Relaxed structures: Y3Ru4Sb

In Y3Ru4Sb, a fraction x of the Sb atoms was replaced by Bi. Every composition used one cell of 16 atoms with 2 of these sites, and the atoms and the lattice relaxed.

Y3Ru4Sb (C2/m), relaxed in r2SCAN (VASP):
{"group": "C2/m", "cell": {"a": 8.186, "b": 4.724, "c": 8.159, "beta": 109.47}, "sites": [["Ru", "4i", 0.1199, 0.5, 0.8597], ["Ru", "4i", 0.1276, 0, 0.3833], ["Sb", "2d", 0, 0.5, 0.5], ["Y", "2a", 0, 0, 0], ["Y", "4i", 0.2471, 0, 0.7412]]}

Y3Ru4Sb (C2/m), relaxed in PBEsol (VASP):
{"group": "C2/m", "cell": {"a": 8.098, "b": 4.673, "c": 8.087, "beta": 109.4}, "sites": [["Ru", "4i", 0.1204, 0.5, 0.8612], ["Ru", "4i", 0.1273, 0, 0.3825], ["Sb", "2d", 0, 0.5, 0.5], ["Y", "2a", 0, 0, 0], ["Y", "4i", 0.2474, 0, 0.7421]]}

Y3Ru4Sb (C2/m), relaxed in MS-B86bl (VASP) (doubtful: the result may have an error that comes from the set-up or the analysis):
{"group": "C2/m", "cell": {"a": 8.183, "b": 4.717, "c": 8.168, "beta": 109.44}, "sites": [["Ru", "4i", 0.1197, 0.5, 0.8596], ["Ru", "4i", 0.1275, 0, 0.3832], ["Sb", "2d", 0, 0.5, 0.5], ["Y", "2a", 0, 0, 0], ["Y", "4i", 0.2471, 0, 0.7414]]}

Y6Ru8BiSb (P2/m), relaxed in PBEsol (VASP):
{"group": "P2/m", "cell": {"a": 8.116, "b": 4.693, "c": 8.137, "beta": 109.44}, "sites": [["Bi", "1e", 0.5, 0.5, 0], ["Ru", "2m", 0.1387, 0, 0.3799], ["Ru", "2m", 0.379, 0, 0.1315], ["Ru", "2n", 0.1323, 0.5, 0.8772], ["Ru", "2n", 0.3807, 0.5, 0.6219], ["Sb", "1g", 0.5, 0, 0.5], ["Y", "1a", 0, 0, 0], ["Y", "1f", 0, 0.5, 0.5], ["Y", "2m", 0.2574, 0, 0.7516], ["Y", "2n", 0.2571, 0.5, 0.2532]]}

Y6Ru8BiSb (P2/m), relaxed in MS-B86bl (VASP):
{"group": "P2/m", "cell": {"a": 8.199, "b": 4.743, "c": 8.22, "beta": 109.49}, "sites": [["Bi", "1e", 0.5, 0.5, 0], ["Ru", "2m", 0.1405, 0, 0.3804], ["Ru", "2m", 0.3801, 0, 0.132], ["Ru", "2n", 0.1342, 0.5, 0.8782], ["Ru", "2n", 0.3817, 0.5, 0.6222], ["Sb", "1g", 0.5, 0, 0.5], ["Y", "1a", 0, 0, 0], ["Y", "1f", 0, 0.5, 0.5], ["Y", "2m", 0.2582, 0, 0.7519], ["Y", "2n", 0.2579, 0.5, 0.2534]]}

Y3Ru4Bi (C2/m), relaxed in r2SCAN (VASP):
{"group": "C2/m", "cell": {"a": 8.26, "b": 4.771, "c": 8.216, "beta": 109.53}, "sites": [["Bi", "2d", 0, 0.5, 0.5], ["Ru", "4i", 0.1221, 0.5, 0.8664], ["Ru", "4i", 0.1257, 0, 0.3774], ["Y", "2a", 0, 0, 0], ["Y", "4i", 0.2475, 0, 0.7425]]}

Y3Ru4Bi (C2/m), relaxed in PBEsol (VASP):
{"group": "C2/m", "cell": {"a": 8.169, "b": 4.715, "c": 8.145, "beta": 109.44}, "sites": [["Bi", "2d", 0, 0.5, 0.5], ["Ru", "4i", 0.1227, 0.5, 0.868], ["Ru", "4i", 0.1254, 0, 0.3767], ["Y", "2a", 0, 0, 0], ["Y", "4i", 0.2479, 0, 0.7436]]}

Y3Ru4Bi (C2/m), relaxed in MS-B86bl (VASP):
{"group": "C2/m", "cell": {"a": 8.256, "b": 4.767, "c": 8.229, "beta": 109.5}, "sites": [["Bi", "2d", 0, 0.5, 0.5], ["Ru", "4i", 0.1219, 0.5, 0.8661], ["Ru", "4i", 0.1259, 0, 0.3779], ["Y", "2a", 0, 0, 0], ["Y", "4i", 0.2475, 0, 0.7426]]}
